Relaxed surfaces of MoIrB (Pnma)

Miller indices refer to the conventional cell with roughly a = 6.0 Å, b = 3.2 Å, c = 7.2 Å. A slab's termination, or an adsorbate's site, needn't be the most stable one. Unless it was free, the lattice is the bulk crystal's, which may come from another functional.

A (001) slab (8 B, 8 Ir and 8 Mo atoms), relaxed in r2SCAN:
24
Lattice="3.3821 0 0 0 6.2467 0 0 0 26.9195" pbc="T T F"
Mo 2.537 6.173 7.466
B 0.846 1.673 7.688
Ir 0.846 4.082 8.004
Ir 2.537 2.157 8.797
B 2.537 4.452 9.206
Mo 0.846 0.104 9.434
Mo 0.846 3.281 10.738
B 2.537 1.467 10.885
Ir 2.537 5.264 11.369
Ir 0.846 0.978 12.152
B 0.846 4.86 12.667
Mo 2.537 2.988 12.845
Mo 2.537 6.111 14.075
B 0.846 1.737 14.253
Ir 0.846 4.101 14.767
Ir 2.537 2.14 15.55
B 2.537 4.59 16.034
Mo 0.846 0.157 16.182
Mo 0.846 3.228 17.486
B 2.537 1.329 17.713
Ir 2.537 5.28 18.123
Ir 0.846 0.959 18.916
B 0.846 4.796 19.231
Mo 2.537 3.05 19.454
